Relaxed surfaces of Ac6S5As (C2/m)

Miller indices refer to the conventional cell with roughly a = 7.5 Å, b = 13.0 Å, c = 7.5 Å, beta = 109.5°. A slab's termination, or an adsorbate's site, needn't be the most stable one. Unless it was free, the lattice is the bulk crystal's, which may come from another functional.

A (10-1) slab (24 Ac, 4 As and 20 S atoms), relaxed in r2SCAN:
48
Lattice="8.7182 0 0 0 13.0579 0 0 0 25.0804" pbc="T T F"
S 2.178 2.136 7.828
S 2.181 6.529 7.847
As 6.533 6.529 7.779
S 2.178 10.922 7.828
S 6.535 2.162 7.881
S 6.535 10.896 7.881
Ac 4.354 0 8.009
Ac 0.002 0 8.108
Ac 0.014 4.338 8.084
Ac 4.34 4.347 8.08
Ac 0.014 8.72 8.084
Ac 4.34 8.711 8.08
S 0.001 0 11.017
As 4.353 0 10.987
Ac 2.14 2.207 10.992
Ac 6.573 2.194 11.019
S 4.362 4.345 11.022
S 8.71 4.397 11.019
Ac 2.178 6.529 10.98
Ac 6.533 6.529 11.019
S 4.362 8.713 11.022
S 8.71 8.661 11.019
Ac 2.14 10.851 10.992
Ac 6.573 10.864 11.019
Ac 0.002 0 14.061
Ac 4.358 0 14.1
S 6.544 2.132 14.061
S 2.174 2.184 14.059
Ac 4.396 4.322 14.089
Ac 8.68 4.335 14.061
As 2.183 6.529 14.094
S 6.535 6.529 14.063
Ac 4.396 8.736 14.089
Ac 8.68 8.723 14.061
S 2.174 10.874 14.059
S 6.544 10.926 14.061
Ac 2.195 2.182 17.001
Ac 6.522 2.191 16.997
Ac 6.534 6.529 16.972
Ac 2.195 10.876 17.001
Ac 6.522 10.867 16.997
Ac 2.181 6.529 17.071
S 4.355 0 17.233
S 0.001 4.367 17.199
S 0.001 8.691 17.199
As 0.003 0 17.302
S 4.357 4.393 17.252
S 4.357 8.664 17.252

A (10-1) slab with Ac12S10 beyond the crystal's formula (48 Ac, 6 As and 40 S atoms), relaxed in r2SCAN:
94
Lattice="13.0579 0 0 0 17.4364 0 0 0 25.0804" pbc="T T F"
S 6.529 6.521 7.812
As 6.529 10.909 7.762
S 6.529 15.274 7.82
S 2.178 2.184 7.858
S 10.88 2.184 7.858
S 2.151 6.519 7.857
S 10.907 6.519 7.857
S 2.158 10.901 7.893
S 10.9 10.901 7.893
S 2.152 15.288 7.85
S 10.906 15.288 7.85
Ac 0 4.348 8.015
Ac 0 13.097 8.026
Ac 0 0.02 8.104
Ac 4.349 4.382 8.105
Ac 8.709 4.382 8.105
Ac 0 8.706 8.12
Ac 4.355 8.688 8.074
Ac 8.703 8.688 8.074
Ac 4.358 13.113 8.068
Ac 8.7 13.113 8.068
Ac 4.341 17.427 8.108
Ac 8.716 17.427 8.108
S 0 0.002 11.039
S 4.382 0.005 11.049
S 8.676 0.005 11.049
Ac 2.211 2.151 11.001
Ac 6.529 2.184 10.999
Ac 10.847 2.151 11.001
As 0 4.365 10.997
S 4.335 4.362 11.043
S 8.723 4.362 11.043
Ac 6.529 6.519 10.954
Ac 2.215 6.569 10.998
Ac 10.842 6.569 10.998
S 0 8.711 11.027
S 4.395 8.727 11.01
S 8.663 8.727 11.01
Ac 2.19 10.865 11.031
Ac 6.529 10.895 11.004
Ac 10.868 10.865 11.031
As 0 13.088 10.999
S 4.351 13.074 11.01
S 8.707 13.074 11.01
Ac 2.213 15.298 10.994
Ac 6.529 15.29 10.961
Ac 10.844 15.298 10.994
S 2.147 2.178 14.032
S 6.529 2.18 14.042
S 10.911 2.178 14.032
Ac 4.339 8.754 14.05
Ac 8.719 8.754 14.05
S 2.194 15.257 14.037
S 10.864 15.257 14.037
Ac 0 -0.002 14.082
Ac 4.318 0.032 14.079
Ac 8.74 0.032 14.079
Ac 0 4.329 14.12
Ac 4.316 4.322 14.087
Ac 8.742 4.322 14.087
S 2.178 6.545 14.071
As 6.529 6.532 14.082
S 10.88 6.545 14.071
Ac 0 8.724 14.076
S 2.134 10.892 14.07
S 6.529 10.908 14.054
S 10.924 10.892 14.07
Ac 0 13.1 14.126
Ac 4.314 13.05 14.082
Ac 8.744 13.05 14.082
As 6.529 15.254 14.083
Ac 2.187 2.192 16.972
Ac 6.529 2.163 16.976
Ac 10.87 2.192 16.972
Ac 2.171 6.506 17.013
Ac 10.887 6.506 17.013
Ac 2.174 10.932 17.007
Ac 6.529 10.913 16.96
Ac 10.884 10.932 17.007
Ac 2.18 15.237 16.975
Ac 10.878 15.237 16.975
Ac 6.529 6.522 17.055
Ac 6.529 15.271 17.065
S 4.351 -0.001 17.223
S 8.707 -0.001 17.223
S 4.377 4.331 17.23
S 8.681 4.331 17.23
S 4.371 8.719 17.188
S 8.687 8.719 17.188
S 4.378 13.101 17.223
S 8.68 13.101 17.223
S 0 4.345 17.26
As 0 8.71 17.318
S 0 13.098 17.269

A (10-1) slab with Ac12S10 beyond the crystal's formula (24 Ac, 2 As and 20 S atoms), relaxed in r2SCAN:
46
Lattice="8.7182 0 0 0 13.0579 0 0 0 25.0804" pbc="T T F"
S 2.182 6.529 7.781
S 2.171 2.166 7.869
S 6.537 2.17 7.868
S 2.171 10.892 7.869
S 6.537 10.887 7.868
Ac 4.355 0 8.024
Ac 8.711 0 8.109
Ac 0.034 4.353 8.098
Ac 4.315 4.355 8.094
Ac 0.034 8.705 8.098
Ac 4.315 8.702 8.094
Ac 2.169 6.529 10.932
S -0.001 0 11.043
As 4.353 0 11.004
Ac 2.147 2.22 10.995
Ac 6.566 2.211 11.007
S 4.355 4.343 11.036
S 8.714 4.383 11.046
Ac 6.54 6.529 10.981
S 4.355 8.715 11.036
S 8.714 8.675 11.046
Ac 2.147 10.838 10.995
Ac 6.566 10.847 11.007
S 6.54 2.146 14.035
S 2.18 2.186 14.044
S 6.536 6.529 14.037
S 2.18 10.871 14.044
S 6.54 10.912 14.035
Ac 4.366 0 14.149
Ac 8.714 0 14.1
Ac 4.388 4.309 14.085
Ac 8.687 4.318 14.073
As 2.182 6.529 14.076
Ac 4.388 8.749 14.085
Ac 8.687 8.74 14.073
Ac 2.221 2.174 16.986
Ac 6.502 2.176 16.982
Ac 6.542 6.529 16.972
Ac 2.221 10.884 16.986
Ac 6.502 10.882 16.982
Ac 2.181 6.529 17.057
S 4.364 4.363 17.212
S 8.717 4.358 17.212
S 4.364 8.695 17.212
S 8.717 8.699 17.212
S 4.354 0 17.299

A (10-1) slab with Ac4AsS5 beyond the crystal's formula (46 Ac, 8 As and 40 S atoms), relaxed in r2SCAN:
94
Lattice="13.0579 0 0 0 17.4364 0 0 0 25.0804" pbc="T T F"
As 6.529 2.172 7.698
As 6.529 10.819 7.726
S 2.11 6.502 7.846
S 10.948 6.502 7.846
S 6.529 6.594 7.845
S 6.529 15.262 7.844
S 2.136 10.911 7.897
S 10.922 10.911 7.897
S 2.288 15.133 7.938
S 10.77 15.133 7.938
Ac 4.303 0.012 8.012
Ac 8.755 0.012 8.012
S 2.295 2.291 7.988
S 10.763 2.291 7.988
Ac 0 4.257 8.01
Ac 0 13.162 7.992
Ac 4.399 4.415 8.081
Ac 8.659 4.415 8.081
Ac 0 8.701 8.126
Ac 4.323 8.692 8.089
Ac 8.735 8.692 8.089
Ac 4.405 13.023 8.078
Ac 8.653 13.023 8.078
S 4.373 0.002 10.938
S 8.685 0.002 10.938
Ac 6.529 2.183 10.942
As 0 4.365 10.98
S 4.346 4.35 11.014
S 8.712 4.35 11.014
Ac 6.529 6.528 10.99
Ac 2.203 6.578 11.011
Ac 10.855 6.578 11.011
S 0 8.712 11.023
S 4.4 8.724 11.013
S 8.657 8.724 11.013
Ac 2.189 10.855 11.036
Ac 6.529 10.913 11.01
Ac 10.869 10.855 11.036
As 0 13.079 10.958
S 4.323 13.084 11.007
S 8.734 13.084 11.007
Ac 6.529 15.246 10.975
Ac 2.169 15.303 11.018
Ac 10.889 15.303 11.018
S 0 0.006 11.071
Ac 2.179 2.148 11.054
Ac 10.879 2.148 11.054
Ac 4.35 0.035 14.027
Ac 8.708 0.035 14.027
S 6.529 2.177 14.009
Ac 4.34 8.764 14.044
Ac 8.718 8.764 14.044
Ac 0 0 14.139
S 2.156 2.181 14.143
S 10.902 2.181 14.143
Ac 4.36 4.316 14.063
Ac 8.698 4.316 14.063
Ac 0 4.373 14.106
S 2.206 6.535 14.073
As 6.529 6.54 14.123
S 10.852 6.535 14.073
Ac 0 8.706 14.071
S 2.129 10.896 14.068
S 6.529 10.908 14.057
S 10.929 10.896 14.068
Ac 4.326 13.041 14.07
Ac 8.732 13.041 14.07
Ac 0 13.092 14.09
S 2.183 15.269 14.066
As 6.529 15.254 14.1
S 10.875 15.269 14.066
Ac 2.124 6.597 17.002
Ac 10.934 6.597 17.002
Ac 2.206 10.927 16.992
Ac 6.529 10.918 16.954
Ac 10.852 10.927 16.992
Ac 2.13 15.204 17
Ac 10.928 15.204 17
Ac 2.226 2.17 17.069
Ac 10.832 2.17 17.069
S 4.241 4.486 17.142
S 8.817 4.486 17.142
Ac 6.529 6.457 17.088
Ac 6.529 15.362 17.071
S 4.234 17.328 17.093
S 8.824 17.328 17.093
S 0 4.358 17.236
S 4.393 8.708 17.183
S 8.665 8.708 17.183
S 0 13.026 17.236
S 4.419 13.117 17.234
S 8.639 13.117 17.234
As 0 0.011 17.382
As 0 8.801 17.355

A (10-1) slab with Ac24S20 beyond the crystal's formula (48 Ac, 4 As and 40 S atoms), relaxed in r2SCAN:
92
Lattice="13.0579 0 0 0 17.4364 0 0 0 25.0804" pbc="T T F"
S 2.16 6.527 7.848
S 10.898 6.527 7.848
As 6.529 10.897 7.786
S 2.183 2.17 7.857
S 10.875 2.17 7.857
S 6.529 6.506 7.852
S 2.152 10.887 7.91
S 10.906 10.887 7.91
S 2.146 15.287 7.88
S 6.529 15.269 7.87
S 10.912 15.287 7.88
Ac 0 13.086 8.029
Ac 0 0.07 8.124
Ac 4.277 4.378 8.119
Ac 8.781 4.378 8.119
Ac 0 8.643 8.131
Ac 4.347 8.682 8.073
Ac 8.711 8.682 8.073
Ac 4.372 13.119 8.088
Ac 8.686 13.119 8.088
Ac 4.347 17.417 8.124
Ac 8.711 17.417 8.124
Ac 0 4.352 8.21
S 4.357 0.032 11.049
S 8.7 0.032 11.049
Ac 2.194 2.177 11
Ac 6.529 2.161 11.011
Ac 10.864 2.177 11
S 4.367 4.358 11.04
S 8.691 4.358 11.04
Ac 2.169 6.529 11.001
Ac 6.529 6.509 10.969
Ac 10.889 6.529 11.001
S 0 8.746 11.026
S 4.372 8.696 10.995
S 8.686 8.696 10.995
Ac 2.203 10.869 11.043
Ac 6.529 10.916 11.027
Ac 10.855 10.869 11.043
As 0 13.09 10.989
S 4.355 13.073 11.017
S 8.702 13.073 11.017
Ac 2.233 15.298 11.02
Ac 6.529 15.291 10.984
Ac 10.825 15.298 11.02
S 0 17.407 11.046
S 2.172 2.151 14.032
S 6.529 2.213 14.035
S 10.886 2.151 14.032
Ac 4.326 8.75 14.037
Ac 8.732 8.75 14.037
S 2.162 15.262 14.04
S 10.896 15.262 14.04
Ac 0 0.022 14.07
Ac 4.335 0.006 14.081
Ac 8.723 0.006 14.081
Ac 0 4.328 14.097
Ac 4.296 4.322 14.06
Ac 8.762 4.322 14.06
S 2.173 6.546 14.064
As 6.529 6.529 14.091
S 10.884 6.546 14.064
Ac 0 8.704 14.054
S 2.157 10.923 14.085
S 6.529 10.873 14.054
S 10.901 10.923 14.085
Ac 0 13.11 14.111
Ac 4.36 13.09 14.079
Ac 8.698 13.09 14.079
Ac 6.529 10.977 16.949
Ac 6.529 15.267 16.871
Ac 6.529 2.113 16.957
Ac 2.182 2.202 16.956
Ac 10.876 2.202 16.956
Ac 2.157 6.501 16.992
Ac 10.901 6.501 16.992
Ac 2.182 10.937 17.008
Ac 10.876 10.937 17.008
Ac 2.252 15.241 16.961
Ac 10.806 15.241 16.961
Ac 6.529 6.533 17.051
S 4.346 0.013 17.223
S 8.711 0.013 17.223
S 0 4.35 17.211
S 4.383 4.332 17.201
S 8.675 4.332 17.201
S 4.377 8.732 17.171
S 8.681 8.732 17.171
S 0 13.113 17.229
S 4.369 13.092 17.233
S 8.689 13.092 17.233
As 0 8.722 17.294

A (10-1) slab with Ac36S30 beyond the crystal's formula (48 Ac, 2 As and 40 S atoms), relaxed in r2SCAN:
90
Lattice="13.0579 0 0 0 17.4364 0 0 0 25.0804" pbc="T T F"
S 6.529 6.518 7.831
S 6.529 15.253 7.848
S 2.18 2.165 7.862
S 10.878 2.165 7.862
S 2.17 6.548 7.874
S 10.888 6.548 7.874
S 2.169 10.882 7.886
S 10.889 10.882 7.886
S 2.167 15.264 7.905
S 10.891 15.264 7.905
Ac 0 13.07 8.034
Ac 0 0.061 8.135
Ac 4.283 4.39 8.108
Ac 8.775 4.39 8.108
Ac 0 8.672 8.126
Ac 4.334 8.671 8.097
Ac 8.724 8.671 8.097
Ac 4.368 13.111 8.115
Ac 8.69 13.111 8.115
Ac 4.352 17.4 8.116
Ac 8.706 17.4 8.116
Ac 0 4.345 8.217
S 4.357 0.022 11.041
S 8.701 0.022 11.041
Ac 2.191 2.175 11.004
Ac 6.529 2.156 10.996
Ac 10.867 2.175 11.004
S 4.37 4.358 11.03
S 8.688 4.358 11.03
Ac 2.186 6.537 11.002
Ac 6.529 6.531 10.956
Ac 10.872 6.537 11.002
S 0 8.744 11.043
S 4.363 8.689 11.021
S 8.695 8.689 11.021
Ac 2.219 10.872 11.028
Ac 6.529 10.916 11.013
Ac 10.839 10.872 11.028
As 0 13.085 10.999
S 4.346 13.084 11.038
S 8.712 13.084 11.038
Ac 2.232 15.289 11.028
Ac 6.529 15.265 10.959
Ac 10.826 15.289 11.028
S 0 17.405 11.054
S 2.172 2.161 14.039
S 6.529 2.214 14.026
S 10.886 2.161 14.039
S 2.183 6.535 14.042
S 10.875 6.535 14.042
S 6.529 10.875 14.038
Ac 0 0.026 14.084
Ac 4.338 0.008 14.076
Ac 8.72 0.008 14.076
Ac 4.297 4.33 14.052
Ac 8.761 4.33 14.052
Ac 0 4.355 14.122
As 6.529 6.534 14.082
Ac 0 8.703 14.067
Ac 4.31 8.747 14.053
Ac 8.748 8.747 14.053
S 2.166 10.93 14.06
S 10.892 10.93 14.06
Ac 0 13.089 14.124
Ac 4.343 13.082 14.079
Ac 8.715 13.082 14.079
S 2.159 15.261 14.051
S 10.899 15.261 14.051
Ac 6.529 2.122 16.945
Ac 6.529 15.275 16.864
Ac 2.177 2.219 16.965
Ac 10.881 2.219 16.965
Ac 2.161 6.508 16.965
Ac 6.529 6.549 17.046
Ac 10.897 6.508 16.965
Ac 2.195 10.948 16.984
Ac 6.529 10.948 16.955
Ac 10.863 10.948 16.984
Ac 2.246 15.229 16.972
Ac 10.812 15.229 16.972
S 4.349 0.017 17.219
S 8.709 0.017 17.219
S 0 4.366 17.233
S 4.362 4.356 17.176
S 8.696 4.356 17.176
S 4.36 8.738 17.195
S 8.698 8.738 17.195
S 0 13.101 17.249
S 4.359 13.071 17.207
S 8.698 13.071 17.207

A (10-1) slab with Ac4S8 beyond the crystal's formula (40 Ac, 6 As and 38 S atoms), relaxed in r2SCAN:
84
Lattice="8.7182 0 0 0 26.1158 0 0 0 25.0804" pbc="T T F"
S 2.186 15.278 7.784
S 6.524 15.298 7.839
As 6.53 19.563 7.793
S 2.153 11.225 7.939
S 6.559 11.228 7.932
Ac 4.355 13.087 7.913
S 2.182 19.565 7.872
S 6.531 23.849 7.91
S 2.181 23.87 7.859
Ac 4.357 26.086 7.947
S 2.143 1.804 7.995
S 6.569 1.803 7.993
Ac 8.716 13.138 7.986
Ac 8.714 26.035 8.008
Ac 4.345 17.415 8.146
Ac 0.011 21.68 8.106
Ac 4.343 21.687 8.104
Ac 0.008 17.418 8.151
Ac 2.168 10.775 10.836
Ac 6.545 10.772 10.829
S 0.002 0.033 10.926
As 4.35 0.009 10.936
Ac 2.178 2.292 10.914
Ac 6.535 2.289 10.922
S 0 12.996 10.908
As 4.355 13.027 10.932
S 4.356 4.433 10.987
S 8.716 4.455 10.97
Ac 2.133 15.265 10.975
Ac 6.582 15.257 10.992
Ac 2.174 19.566 11.017
Ac 6.538 19.574 11.041
S 4.359 21.743 11.02
S 8.713 21.706 11.01
Ac 2.154 23.878 11.04
Ac 2.18 6.525 11.145
S 4.36 8.641 11.092
S 8.713 8.624 11.114
S 4.364 17.392 11.098
S 8.708 17.443 11.1
Ac 6.56 23.894 11.061
Ac 6.533 6.51 11.241
Ac 0.002 13.076 13.839
Ac 4.356 13.062 13.935
Ac 8.715 0.013 14.039
S 6.545 2.144 13.98
S 2.171 2.194 13.983
S 2.175 10.946 13.989
S 6.541 10.963 13.966
Ac 4.382 21.825 14.041
Ac 8.693 21.808 14.02
Ac 4.361 0.021 14.064
Ac 4.402 4.322 14.105
Ac 8.672 4.33 14.088
As 2.18 6.56 14.148
S 6.538 15.132 14.11
S 2.18 15.153 14.093
As 2.185 19.578 14.144
S 2.176 23.96 14.061
S 6.54 23.997 14.071
S 6.536 6.591 14.172
Ac 4.368 8.812 14.245
Ac 0.001 17.298 14.158
Ac 4.357 17.295 14.166
S 6.533 19.553 14.155
Ac 8.709 8.815 14.252
Ac 2.191 2.172 16.935
Ac 6.527 2.169 16.929
Ac 2.192 24.016 16.976
Ac 6.525 24.023 16.974
Ac 6.538 6.449 17.094
S 4.382 8.362 17.142
S 8.695 8.358 17.148
S 4.392 17.783 17.085
S 8.685 17.784 17.088
Ac 2.178 19.616 17.133
Ac 6.54 19.667 17.072
S 4.353 0.022 17.209
S 0.011 4.289 17.242
Ac 2.181 6.5 17.167
S 4.354 21.832 17.222
S 0.005 21.854 17.17
As 0.006 0.024 17.287
S 4.349 4.309 17.296

A (10-1) slab with Ac6AsS3 beyond the crystal's formula (48 Ac, 8 As and 38 S atoms), relaxed in r2SCAN:
94
Lattice="13.0579 0 0 0 17.4364 0 0 0 25.0804" pbc="T T F"
As 6.54 2.188 7.775
S 2.141 6.539 7.838
S 10.918 6.544 7.842
As 6.527 10.903 7.775
S 2.148 15.25 7.847
S 10.921 15.247 7.834
S 2.168 2.18 7.886
S 6.519 6.548 7.858
S 2.164 10.904 7.878
S 10.896 10.898 7.883
S 6.526 15.248 7.863
Ac 0.023 4.386 7.997
Ac -0.001 13.082 8.008
Ac 4.345 4.373 8.074
Ac 8.677 4.417 8.067
Ac 0.003 8.711 8.107
Ac 4.333 8.708 8.082
Ac 8.719 8.706 8.082
Ac 4.351 13.087 8.077
Ac 8.713 13.093 8.08
Ac 0.022 17.413 8.097
Ac 4.343 17.427 8.08
Ac 8.706 17.399 8.065
S 4.394 0.009 11.014
Ac 2.181 2.146 11.02
Ac 10.866 2.14 11.029
Ac 6.542 2.185 11.016
As 0.005 4.368 10.978
S 4.343 4.357 11.014
S 8.706 4.364 11.02
Ac 6.533 6.544 10.988
Ac 2.196 6.585 10.991
Ac 10.854 6.566 10.993
S 4.396 8.724 11.017
S 8.667 8.728 11.014
S 13.049 8.72 11.018
Ac 2.19 10.857 11.023
Ac 6.527 10.901 11.024
Ac 10.868 10.864 11.025
As 0 13.079 10.981
S 4.341 13.072 11.015
S 8.72 13.075 11.018
Ac 2.198 15.294 10.999
Ac 6.534 15.258 10.993
Ac 10.86 15.31 10.993
S 0.013 17.43 11.024
S 8.653 17.433 11.018
Ac 4.348 0.036 14.06
Ac 8.721 0.043 14.051
S 2.135 2.174 14.066
S 6.516 2.189 14.056
S 10.933 2.186 14.063
Ac 4.331 4.325 14.082
Ac 8.727 4.309 14.088
Ac 13.052 4.361 14.087
S 2.188 6.547 14.066
As 6.529 6.54 14.1
S 10.867 6.544 14.063
Ac 0.002 8.718 14.056
Ac 4.339 8.762 14.057
Ac 8.719 8.755 14.055
S 2.133 10.895 14.063
S 6.538 10.899 14.062
S 10.92 10.891 14.066
Ac 4.333 13.034 14.09
Ac 8.733 13.053 14.087
Ac 13.054 13.075 14.092
S 2.186 15.262 14.067
As 6.524 15.251 14.103
S 10.881 15.256 14.061
Ac 13.045 17.435 14.064
Ac 2.186 2.192 17.001
Ac 6.507 2.207 16.983
Ac 10.881 2.221 17.016
Ac 2.178 6.532 17.004
Ac 10.873 6.526 17.001
Ac 2.196 10.912 16.998
Ac 6.526 10.908 16.973
Ac 10.868 10.913 16.998
Ac 2.184 15.246 17.006
Ac 10.91 15.202 17.014
Ac 6.53 6.537 17.072
Ac 6.506 15.233 17.083
S 4.361 0.003 17.194
S 0.003 4.371 17.218
S 4.381 4.37 17.234
S 8.666 4.372 17.246
S 4.365 8.715 17.202
S 8.691 8.721 17.197
S 0.01 13.072 17.222
S 4.388 13.08 17.243
S 8.669 13.075 17.238
As 0.002 8.717 17.306
As 13.047 17.431 17.305

A (10-1) slab with Ac10S10 beyond the crystal's formula (46 Ac, 6 As and 40 S atoms), relaxed in r2SCAN:
92
Lattice="13.0579 0 0 0 17.4364 0 0 0 25.0804" pbc="T T F"
As 6.534 10.892 7.765
S 2.182 15.242 7.841
S 6.547 15.279 7.828
S 10.896 15.286 7.801
S 10.983 2.043 7.941
S 2.145 2.202 7.863
S 2.133 6.49 7.874
S 6.375 6.613 7.934
S 10.884 10.868 7.912
S 2.174 10.983 7.864
Ac 12.965 4.344 7.994
S 11.024 6.68 7.957
Ac 8.678 8.648 8.02
Ac 13.041 13.1 8.019
Ac 4.358 0.01 8.127
Ac 4.343 4.382 8.061
Ac 0.065 8.773 8.142
Ac 4.281 8.755 8.092
Ac 4.376 13.127 8.064
Ac 8.717 13.108 8.074
Ac 0.052 17.391 8.106
Ac 8.745 17.421 8.074
S 8.677 8.698 10.94
S 8.692 0.033 11.006
S 13.049 0.01 11.026
Ac 2.22 2.149 10.995
Ac 6.514 2.187 11.024
Ac 10.851 2.172 11.024
As 0.008 4.363 10.967
S 4.341 4.38 10.989
Ac 6.546 6.506 11.001
Ac 10.833 6.521 11.038
Ac 2.195 6.596 11.019
S 4.416 8.719 11.008
S 13.016 8.712 11.034
Ac 2.192 10.852 11.028
Ac 6.546 10.899 11.007
Ac 10.852 10.886 11.049
As 0.006 13.083 10.993
S 4.357 13.073 10.999
S 8.71 13.086 11.003
Ac 2.206 15.299 11.01
Ac 6.557 15.292 10.969
Ac 10.851 15.293 10.952
S 8.688 4.337 11.06
S 4.392 17.434 11.058
S 2.137 2.185 14.022
Ac 8.735 8.733 14.031
S 6.571 10.907 14.047
Ac 8.753 13.099 14.042
S 10.899 15.282 14.02
Ac 4.309 0.034 14.086
Ac 8.736 0.01 14.057
S 10.895 2.15 14.074
S 6.538 2.173 14.054
Ac 4.323 4.32 14.071
Ac 8.736 4.326 14.129
Ac 13.03 4.327 14.111
S 2.172 6.547 14.082
As 6.523 6.536 14.088
S 10.876 6.533 14.077
Ac 13.041 8.72 14.073
Ac 4.337 8.768 14.052
S 2.113 10.9 14.072
S 10.91 10.922 14.14
Ac 4.334 13.023 14.062
Ac 13.041 13.114 14.08
S 2.188 15.239 14.091
As 6.521 15.256 14.114
Ac 0.015 17.433 14.056
Ac 6.464 10.846 16.938
Ac 2.171 2.173 16.953
Ac 6.477 2.228 16.975
Ac 10.841 2.198 17.006
Ac 2.153 6.492 17.016
Ac 10.869 6.511 17.007
Ac 2.248 10.865 16.989
Ac 2.186 15.237 17.02
S 8.604 0.14 17.14
Ac 6.545 6.519 17.061
Ac 10.909 10.971 17.06
S 8.563 12.94 17.123
S 0.154 13.006 17.146
Ac 6.622 15.275 17.086
S 4.347 4.378 17.24
S 4.355 8.636 17.216
S 8.703 8.752 17.169
S 4.395 13.13 17.206
S 4.384 17.417 17.217
S 8.691 4.333 17.28
S 13.039 4.34 17.252
As 13.053 8.727 17.315

A (10-1) slab with Ac4AsS5 beyond the crystal's formula (22 Ac, 4 As and 20 S atoms), relaxed in r2SCAN:
46
Lattice="8.7182 0 0 0 13.0579 0 0 0 25.0804" pbc="T T F"
As 6.622 6.529 7.667
S 2.1 6.529 7.824
Ac 4.37 0 7.993
S 2.317 2.261 7.951
S 6.407 2.272 8.002
Ac 8.709 4.27 8
Ac 8.709 8.787 8
S 2.317 10.797 7.951
S 6.407 10.786 8.002
Ac 4.358 4.442 8.081
Ac 4.358 8.616 8.081
S 8.714 4.374 10.927
Ac 6.518 6.529 10.936
S 8.714 8.684 10.927
As 4.351 0 10.967
Ac 2.133 2.161 11.014
S 4.355 4.331 11.015
Ac 2.2 6.529 10.965
S 4.355 8.727 11.015
Ac 2.133 10.896 11.014
S 8.712 0 11.07
Ac 6.569 2.172 11.056
Ac 6.569 10.886 11.056
Ac 8.684 4.357 14.025
S 6.541 6.529 14.01
Ac 8.684 8.701 14.025
Ac 0.017 0 14.144
Ac 4.335 0 14.115
S 2.18 2.198 14.066
Ac 4.402 4.368 14.066
As 2.184 6.529 14.114
Ac 4.402 8.69 14.066
S 2.18 10.86 14.066
S 6.539 2.155 14.154
S 6.539 10.903 14.154
Ac 2.177 2.087 17
Ac 2.177 10.971 17
Ac 6.545 2.259 17.081
S 0.128 4.257 17.078
S 4.219 4.268 17.129
Ac 2.165 6.529 17.088
S 0.128 8.801 17.078
S 4.219 8.79 17.129
Ac 6.545 10.799 17.081
S 4.436 0 17.256
As 8.632 0 17.413

A (10-1) slab with Ac8S10 beyond the crystal's formula (44 Ac, 6 As and 40 S atoms), relaxed in r2SCAN:
90
Lattice="13.0579 0 0 0 17.4364 0 0 0 25.0804" pbc="T T F"
As 6.529 10.927 7.755
S 2.207 15.272 7.827
S 6.529 15.3 7.835
S 10.851 15.272 7.827
S 2.049 2.068 7.947
S 11.008 2.068 7.947
S 2.197 10.975 7.926
S 10.861 10.975 7.926
Ac 0 4.357 7.967
S 1.99 6.711 7.967
S 11.068 6.711 7.967
S 6.529 6.877 7.961
Ac 4.336 8.722 7.974
Ac 8.722 8.722 7.974
Ac 4.331 0.027 8.076
Ac 8.727 0.027 8.076
Ac 0 8.886 8.149
Ac 0 13.129 8.098
Ac 4.363 13.149 8.082
Ac 8.694 13.149 8.082
Ac 0 17.34 8.117
As 0 4.368 10.939
Ac 6.529 6.45 10.893
S 4.392 8.708 10.903
S 8.666 8.708 10.903
S 0 0.022 11.047
S 4.366 0.025 11.011
S 8.692 0.025 11.011
Ac 2.215 2.178 11.019
Ac 6.529 2.208 11.008
Ac 10.843 2.178 11.019
S 4.359 4.343 11.016
S 8.699 4.343 11.016
Ac 2.219 6.538 11.035
Ac 10.839 6.538 11.035
S 0 8.725 11.032
Ac 6.529 10.918 11.002
S 4.355 13.101 11.011
S 8.703 13.101 11.011
Ac 2.191 15.297 10.986
Ac 6.529 15.311 10.972
Ac 10.867 15.297 10.986
Ac 2.197 10.903 11.078
Ac 10.861 10.903 11.078
As 0 13.095 11.089
S 6.529 2.16 14.033
As 6.529 6.524 13.992
Ac 4.332 8.717 14.002
Ac 8.726 8.717 14.002
S 6.529 10.895 14.048
Ac 4.31 13.081 14.046
Ac 8.748 13.081 14.046
Ac 4.314 0.005 14.062
Ac 8.744 0.005 14.062
S 2.163 2.158 14.07
S 10.895 2.158 14.07
Ac 0 4.309 14.109
Ac 4.338 4.322 14.095
Ac 8.72 4.322 14.095
S 2.174 6.518 14.069
S 10.884 6.518 14.069
Ac 0 8.701 14.078
S 2.17 15.277 14.065
As 6.529 15.251 14.141
S 10.888 15.277 14.065
Ac 0 17.411 14.072
S 2.137 10.911 14.178
S 10.921 10.911 14.178
Ac 0 13.17 14.188
Ac 6.529 10.734 16.932
Ac 2.198 2.156 17.004
Ac 10.86 2.156 17.004
Ac 6.529 2.28 16.964
Ac 2.166 6.47 16.999
Ac 6.529 6.49 16.982
Ac 10.892 6.47 16.999
S 4.48 0.115 17.133
S 8.578 0.115 17.133
Ac 2.193 10.897 17.107
Ac 10.865 10.897 17.107
S 0 12.742 17.12
S 4.539 12.908 17.113
S 8.518 12.908 17.113
Ac 6.529 15.263 17.113
S 0 4.319 17.245
S 4.332 8.645 17.154
S 8.726 8.645 17.154
S 4.322 4.347 17.254
S 8.736 4.347 17.254
As 0 8.692 17.325
